Relaxed surfaces of RuAs (Pnma)

Miller indices refer to the conventional cell with roughly a = 5.7 Å, b = 3.3 Å, c = 6.3 Å. A slab's termination, or an adsorbate's site, needn't be the most stable one. Unless it was free, the lattice is the bulk crystal's, which may come from another functional.

A (011) slab with H added as an adsorbate (12 As, 1 H and 12 Ru atoms), relaxed in RPBE with the first 14 atoms held:
25
Lattice="5.7918 0 0 0 7.2726 0 0 0 22.2983" pbc="T T F"
As 4.064 0.664 6.03
As 4.624 4.3 6.03
Ru 0.002 2.156 7.065
Ru 2.896 5.793 7.066
Ru 2.987 2.766 7.245
Ru 5.701 6.402 7.245
As 1.797 0.659 7.752
As 1.1 4.296 7.751
As 4.626 2.865 9.033
As 4.062 6.502 9.033
Ru 0.038 0.796 9.83
Ru 2.86 4.432 9.832
Ru 2.933 1.279 9.968
Ru 5.756 4.915 9.967
As 1.73 6.48 10.749
As 1.148 2.855 10.775
As 4.696 1.414 12.035
As 4.004 5.045 12.037
Ru 0.058 6.586 12.514
Ru 2.883 2.939 12.585
Ru 2.87 7.186 12.724
Ru 0.037 3.557 12.781
As 1.132 1.405 13.757
As 1.696 5.132 13.775
H 3.198 3.061 14.171

A (011) slab with H added as an adsorbate (12 As, 1 H and 12 Ru atoms), relaxed in RPBE with the first 14 atoms held:
25
Lattice="5.7918 0 0 0 7.2726 0 0 0 22.2983" pbc="T T F"
As 4.064 0.664 6.03
As 4.624 4.3 6.03
Ru 0.002 2.156 7.065
Ru 2.896 5.793 7.066
Ru 2.987 2.766 7.245
Ru 5.701 6.402 7.245
As 1.797 0.659 7.752
As 1.1 4.296 7.751
As 4.626 2.865 9.033
As 4.062 6.502 9.033
Ru 0.038 0.796 9.83
Ru 2.86 4.432 9.832
Ru 2.933 1.279 9.968
Ru 5.756 4.915 9.967
As 1.144 2.851 10.79
As 1.729 6.484 10.765
As 4.679 1.408 12
As 4.01 5.084 12.004
Ru 2.832 2.985 12.593
Ru 0.086 6.601 12.555
Ru 2.887 7.194 12.736
Ru 5.748 3.557 12.844
As 1.161 1.4 13.792
H 4.255 3.211 13.807
As 1.722 5.084 13.793

A (011) slab (12 As and 12 Ru atoms), relaxed in RPBE with the first 14 atoms held:
24
Lattice="5.7918 0 0 0 7.2726 0 0 0 22.2983" pbc="T T F"
As 4.064 0.664 6.03
As 4.624 4.3 6.03
Ru 0.002 2.156 7.065
Ru 2.896 5.793 7.066
Ru 2.987 2.766 7.245
Ru 5.701 6.402 7.245
As 1.797 0.659 7.752
As 1.1 4.296 7.751
As 4.626 2.865 9.033
As 4.062 6.502 9.033
Ru 0.038 0.796 9.83
Ru 2.86 4.432 9.832
Ru 2.933 1.279 9.968
Ru 5.756 4.915 9.967
As 1.167 2.846 10.768
As 1.731 6.483 10.767
As 4.693 1.421 12.049
As 4.003 5.059 12.047
Ru 2.809 2.957 12.553
Ru 0.094 6.589 12.557
Ru 0.004 3.562 12.737
Ru 2.899 7.198 12.734
As 1.168 1.426 13.768
As 1.74 5.056 13.771
